Relaxed crystal structures

Ce2YScO6 (P21/c), relaxed in r2SCAN:
{"group": "P2_1/n", "cell": {"a": 5.73, "b": 5.948, "c": 8.263, "beta": 90.26}, "sites": [["Ce", "4e", 0.9865, 0.0477, 0.2488], ["Sc", "2b", 0.5, 0, 0], ["Y", "2c", 0, 0.5, 0], ["O", "4e", 0.1206, 0.4485, 0.2586], ["O", "4e", 0.6842, 0.2979, 0.0654], ["O", "4e", 0.7005, 0.3131, 0.4393]]}

Ce2ThO5 (R-3m), relaxed in r2SCAN:
{"group": "R-3m", "cell": {"a": 3.908, "c": 27.864}, "sites": [["Th", "3a", 0, 0, 0], ["Ce", "6c", 0, 0, 0.2196], ["O", "3b", 0, 0, 0.5], ["O", "6c", 0, 0, 0.0893], ["O", "6c", 0, 0, 0.3045]]}
